Relaxed structures: Fm-3m Al(100) on P63/m Nb3Se4(10-10)

13 cells of Al(100) on 3 of Nb3Se4(10-10), with [05-1] along [1-210]; the film is strained by +2.6% and −0.8% in the plane and −0.8% along its normal. The learned potential PET-MAD placed the film on the substrate, for up to three pairs of terminations. DFT then relaxed up to 6 Å on each side of the interface, with the rest of the substrate held and the rest of the film rigid, and the same atoms of each slab alone.

The interface (Al78Nb36Se48), relaxed in r2SCAN+rVV10:
162
Lattice="0 10.063 0 -10.4088 0 0 0 0 40.96" pbc="T T F"
Se -9.54 1.86 6.509
Se -6.07 1.86 6.509
Se -2.6 1.86 6.509
Se -7.804 4.972 6.832
Se -4.334 4.972 6.832
Se -0.865 4.972 6.832
Se -7.804 8.7 7.031
Se -4.335 8.7 7.031
Se -0.865 8.7 7.031
Nb -9.538 6.86 7.586
Nb -6.068 6.86 7.586
Nb -2.599 6.86 7.586
Nb -7.805 1.245 8.299
Nb -4.336 1.245 8.299
Nb -0.866 1.245 8.299
Nb -9.543 3.576 8.438
Nb -6.073 3.576 8.438
Nb -2.603 3.576 8.438
Nb -7.806 7.922 9.555
Nb -4.336 7.922 9.555
Nb -0.867 7.922 9.555
Se -9.54 9.981 9.881
Se -6.07 9.981 9.881
Se -2.601 9.981 9.881
Se -9.54 6.017 9.968
Se -6.07 6.017 9.968
Se -2.601 6.017 9.968
Se -7.807 2.945 10.255
Se -4.338 2.945 10.255
Se -0.868 2.945 10.255
Nb -7.807 0.666 11.857
Nb -4.337 0.666 11.857
Nb -0.867 0.666 11.857
Se -7.807 8.146 12.262
Se -4.337 8.146 12.262
Se -0.867 8.146 12.262
Se -9.541 1.917 13.307
Se -6.072 1.917 13.307
Se -2.602 1.917 13.307
Nb -9.541 9.397 13.712
Nb -6.072 9.397 13.712
Nb -2.602 9.397 13.712
Se -9.541 7.041 15.22
Se -6.072 7.041 15.22
Se -2.602 7.041 15.22
Se -7.807 0 15.689
Se -4.337 0 15.689
Se -0.867 0 15.689
Se -7.807 3.927 15.743
Se -4.337 3.927 15.743
Se -0.867 3.927 15.743
Nb -9.541 2.046 16.101
Nb -6.072 2.046 16.101
Nb -2.602 2.046 16.101
Nb -7.807 6.411 17.029
Nb -4.337 6.411 17.029
Nb -0.867 6.411 17.029
Nb -9.533 8.684 17.254
Nb -6.063 8.682 17.252
Nb -2.618 8.683 17.255
Nb -7.815 2.98 18.173
Nb -4.33 2.982 18.191
Nb -0.87 2.986 18.18
Se -9.547 1.105 18.542
Se -2.602 1.107 18.549
Se -6.07 1.112 18.551
Se -9.543 5.037 18.583
Se -6.067 5.01 18.597
Se -2.603 5.031 18.6
Se -0.872 8.076 19.047
Se -4.348 8.044 19.07
Se -7.792 8.06 19.058
Nb -7.795 5.706 20.547
Nb -4.355 5.669 20.583
Nb -0.874 5.757 20.553
Se -7.865 3.081 20.946
Se -4.292 3.078 21.043
Se -0.86 3.159 21.008
Se -2.622 7.045 21.931
Se -9.514 7.102 21.885
Se -6.043 6.853 22.088
Nb -9.534 4.489 22.318
Nb -6.138 4.23 22.408
Nb -2.575 4.451 22.441
Al -6.007 1.862 24.369
Al -9.379 7.112 24.411
Al -5.335 8.086 24.447
Al -3.707 0.228 24.492
Al -10.042 1.13 24.463
Al -2.14 2.493 24.463
Al -8.303 3.367 24.472
Al -6.915 5.692 24.549
Al -2.871 6.475 24.466
Al -1.262 8.879 24.52
Al -7.718 9.621 24.499
Al -4.42 4.175 24.558
Al -0.623 4.809 24.561
Al -0.886 6.82 26.434
Al -7.315 7.625 26.396
Al -3.285 8.397 26.448
Al -9.689 9.185 26.434
Al -1.703 0.681 26.5
Al -8.077 1.475 26.465
Al -4.107 2.221 26.474
Al -0.114 2.98 26.512
Al -6.48 3.761 26.536
Al -2.506 4.514 26.548
Al -8.897 5.259 26.49
Al -4.873 6.089 26.466
Al -5.71 9.985 26.47
Al -9.291 7.238 28.426
Al -5.3 8.023 28.428
Al -1.298 8.781 28.439
Al -7.707 9.579 28.447
Al -3.699 0.278 28.456
Al -10.098 1.037 28.462
Al -6.095 1.82 28.484
Al -2.093 2.596 28.489
Al -8.5 3.372 28.486
Al -4.498 4.149 28.494
Al -0.487 4.927 28.491
Al -6.898 5.704 28.461
Al -2.897 6.462 28.465
Al -1.694 0.662 30.42
Al -8.099 1.436 30.42
Al -4.096 2.21 30.42
Al -0.092 2.984 30.42
Al -6.497 3.758 30.42
Al -2.494 4.532 30.42
Al -8.9 5.306 30.42
Al -4.896 6.08 30.42
Al -0.893 6.854 30.42
Al -7.298 7.628 30.42
Al -3.295 8.403 30.42
Al -9.7 9.177 30.42
Al -5.697 9.951 30.42
Al -3.695 0.274 32.417
Al -10.101 1.048 32.417
Al -6.097 1.822 32.417
Al -2.094 2.597 32.417
Al -8.499 3.371 32.417
Al -4.496 4.145 32.417
Al -0.492 4.919 32.417
Al -6.898 5.693 32.417
Al -2.894 6.467 32.417
Al -9.3 7.241 32.417
Al -5.297 8.015 32.417
Al -1.293 8.789 32.417
Al -7.699 9.563 32.417
Al -1.691 0.66 34.435
Al -8.097 1.434 34.435
Al -4.093 2.208 34.435
Al -0.09 2.982 34.435
Al -6.495 3.756 34.435
Al -2.492 4.53 34.435
Al -8.897 5.304 34.435
Al -4.894 6.078 34.435
Al -0.891 6.852 34.435
Al -7.296 7.626 34.435
Al -3.293 8.4 34.435
Al -9.698 9.175 34.435
Al -5.695 9.949 34.435

The strained slab of Fm-3m Al(100) alone (Al78), relaxed in r2SCAN+rVV10:
78
Lattice="0 10.063 0 -10.4088 0 0 0 0 23.04" pbc="T T F"
Al -3.694 0.273 6.599
Al -10.099 1.047 6.599
Al -6.096 1.821 6.599
Al -2.092 2.595 6.599
Al -8.498 3.369 6.599
Al -4.494 4.143 6.599
Al -0.491 4.918 6.599
Al -6.896 5.692 6.599
Al -2.893 6.466 6.599
Al -9.298 7.24 6.599
Al -5.295 8.014 6.599
Al -1.292 8.788 6.599
Al -7.697 9.562 6.599
Al -1.692 0.66 8.592
Al -8.097 1.434 8.592
Al -4.094 2.208 8.592
Al -0.09 2.983 8.592
Al -6.496 3.757 8.592
Al -2.493 4.531 8.592
Al -8.898 5.305 8.592
Al -4.895 6.079 8.592
Al -0.891 6.853 8.592
Al -7.297 7.627 8.592
Al -3.293 8.401 8.592
Al -9.699 9.175 8.592
Al -5.695 9.949 8.592
Al -3.694 0.274 10.569
Al -10.099 1.048 10.569
Al -6.096 1.822 10.569
Al -2.092 2.596 10.569
Al -8.498 3.37 10.569
Al -4.495 4.144 10.569
Al -0.491 4.918 10.569
Al -6.897 5.692 10.569
Al -2.893 6.466 10.569
Al -9.299 7.24 10.569
Al -5.295 8.014 10.569
Al -1.292 8.788 10.569
Al -7.697 9.562 10.569
Al -1.692 0.661 12.523
Al -8.098 1.435 12.523
Al -4.095 2.209 12.523
Al -0.091 2.983 12.523
Al -6.497 3.757 12.523
Al -2.493 4.531 12.523
Al -8.899 5.305 12.523
Al -4.895 6.079 12.523
Al -0.892 6.854 12.523
Al -7.297 7.628 12.523
Al -3.294 8.402 12.523
Al -9.699 9.176 12.523
Al -5.696 9.95 12.523
Al -3.694 0.273 14.521
Al -10.1 1.047 14.521
Al -6.096 1.821 14.521
Al -2.093 2.596 14.521
Al -8.498 3.37 14.521
Al -4.495 4.144 14.521
Al -0.492 4.918 14.521
Al -6.897 5.692 14.521
Al -2.893 6.466 14.521
Al -9.299 7.24 14.521
Al -5.296 8.014 14.521
Al -1.292 8.788 14.521
Al -7.698 9.562 14.521
Al -1.69 0.659 16.538
Al -8.096 1.433 16.538
Al -4.092 2.207 16.538
Al -0.089 2.981 16.538
Al -6.494 3.755 16.538
Al -2.491 4.529 16.538
Al -8.896 5.303 16.538
Al -4.893 6.077 16.538
Al -0.889 6.851 16.538
Al -7.295 7.625 16.538
Al -3.292 8.399 16.538
Al -9.697 9.174 16.538
Al -5.694 9.948 16.538

The interface (Al78Nb36Se48), relaxed in r2SCAN+rVV10:
162
Lattice="0 10.063 0 -10.4088 0 0 0 0 40.96" pbc="T T F"
Nb -7.804 5.599 6.573
Nb -4.335 5.599 6.573
Nb -0.865 5.599 6.573
Se -7.801 3.124 6.725
Se -4.332 3.124 6.725
Se -0.862 3.124 6.725
Se -9.542 7.002 7.853
Se -6.073 7.002 7.853
Se -2.603 7.002 7.853
Nb -9.536 4.362 8.26
Nb -6.066 4.362 8.26
Nb -2.596 4.362 8.26
Se -9.541 2.028 9.776
Se -6.071 2.028 9.776
Se -2.602 2.028 9.776
Se -7.804 5.046 10.254
Se -4.335 5.046 10.254
Se -0.865 5.046 10.254
Se -7.807 8.973 10.32
Se -4.337 8.973 10.32
Se -0.868 8.973 10.32
Nb -9.542 7.095 10.674
Nb -6.073 7.095 10.674
Nb -2.603 7.095 10.674
Nb -7.805 1.397 11.585
Nb -4.335 1.397 11.585
Nb -0.866 1.397 11.585
Nb -9.541 3.652 11.812
Nb -6.072 3.652 11.812
Nb -2.602 3.652 11.812
Nb -7.807 8.017 12.74
Nb -4.337 8.017 12.74
Nb -0.867 8.017 12.74
Se -9.541 6.136 13.098
Se -6.072 6.136 13.098
Se -2.602 6.136 13.098
Se -9.541 0 13.152
Se -6.072 0 13.152
Se -2.602 0 13.152
Se -7.807 3.022 13.621
Se -4.337 3.022 13.621
Se -0.867 3.022 13.621
Nb -7.807 0.666 15.129
Nb -4.337 0.666 15.129
Nb -0.867 0.666 15.129
Se -7.807 8.146 15.534
Se -4.337 8.146 15.534
Se -0.867 8.146 15.534
Se -9.541 1.917 16.579
Se -6.072 1.917 16.579
Se -2.602 1.917 16.579
Nb -9.541 9.397 16.984
Nb -6.072 9.397 16.984
Nb -2.602 9.397 16.984
Se -9.534 7.021 18.478
Se -6.069 7.019 18.49
Se -2.599 7.025 18.486
Se -7.809 0.032 18.934
Se -4.343 0.02 18.943
Se -0.864 0.032 18.933
Se -7.804 3.966 19.006
Se -4.333 3.959 19.029
Se -0.872 3.96 19.005
Nb -9.539 2.094 19.343
Nb -6.069 2.094 19.363
Nb -2.604 2.084 19.36
Nb -7.806 6.38 20.296
Nb -4.328 6.37 20.301
Nb -0.853 6.379 20.286
Nb -9.532 8.707 20.448
Nb -2.585 8.716 20.449
Nb -6.103 8.704 20.454
Nb -7.818 3.042 21.437
Nb -0.898 3.042 21.44
Nb -4.33 3.042 21.468
Se -6.105 1.147 21.803
Se -2.614 1.145 21.827
Se -9.563 1.155 21.812
Se -9.559 5.035 21.953
Se -6.069 5.062 21.976
Se -2.598 5.081 22.006
Se -4.343 8.104 22.183
Se -0.872 8.096 22.222
Se -7.845 8.072 22.255
Al -5.165 1.736 24.333
Al -1.148 2.554 24.434
Al -3.656 3.935 24.375
Al -10.009 4.86 24.42
Al -9.185 0.943 24.467
Al -7.633 3.227 24.452
Al -6.024 5.599 24.475
Al -2.035 6.305 24.488
Al -2.786 0.231 24.569
Al -8.396 7.194 24.61
Al -4.396 7.963 24.634
Al -0.417 8.74 24.617
Al -6.805 9.56 24.62
Al -3.22 2.153 26.435
Al -9.616 2.909 26.403
Al -5.598 3.64 26.385
Al -1.595 4.415 26.421
Al -8.004 5.174 26.408
Al -3.998 5.929 26.386
Al -0.015 6.754 26.43
Al -6.406 7.547 26.448
Al -0.797 0.64 26.462
Al -7.216 1.398 26.477
Al -2.388 8.312 26.456
Al -8.8 9.12 26.501
Al -4.801 9.92 26.482
Al -2.807 0.201 28.421
Al -9.205 0.996 28.427
Al -5.202 1.758 28.431
Al -1.203 2.518 28.434
Al -7.605 3.304 28.433
Al -3.605 4.066 28.416
Al -10.015 4.819 28.397
Al -5.998 5.59 28.381
Al -1.994 6.375 28.4
Al -8.408 7.146 28.395
Al -4.399 7.925 28.393
Al -0.4 8.71 28.414
Al -6.811 9.478 28.433
Al -0.8 0.581 30.381
Al -7.206 1.355 30.381
Al -3.203 2.129 30.381
Al -9.608 2.903 30.381
Al -5.605 3.678 30.381
Al -1.601 4.452 30.381
Al -8.007 5.226 30.381
Al -4.003 6 30.381
Al 0 6.774 30.381
Al -6.405 7.548 30.381
Al -2.402 8.322 30.381
Al -8.807 9.096 30.381
Al -4.804 9.87 30.381
Al -2.802 0.194 32.379
Al -9.208 0.968 32.379
Al -5.204 1.742 32.379
Al -1.201 2.516 32.379
Al -7.606 3.29 32.379
Al -3.603 4.064 32.379
Al -10.008 4.838 32.379
Al -6.005 5.612 32.379
Al -2.002 6.386 32.379
Al -8.407 7.16 32.379
Al -4.404 7.934 32.379
Al -0.4 8.709 32.379
Al -6.806 9.483 32.379
Al -0.798 0.579 34.396
Al -7.204 1.353 34.396
Al -3.2 2.127 34.396
Al -9.606 2.901 34.396
Al -5.602 3.675 34.396
Al -1.599 4.45 34.396
Al -8.004 5.224 34.396
Al -4.001 5.998 34.396
Al -10.406 6.772 34.396
Al -6.403 7.546 34.396
Al -2.4 8.32 34.396
Al -8.805 9.094 34.396
Al -4.802 9.868 34.396
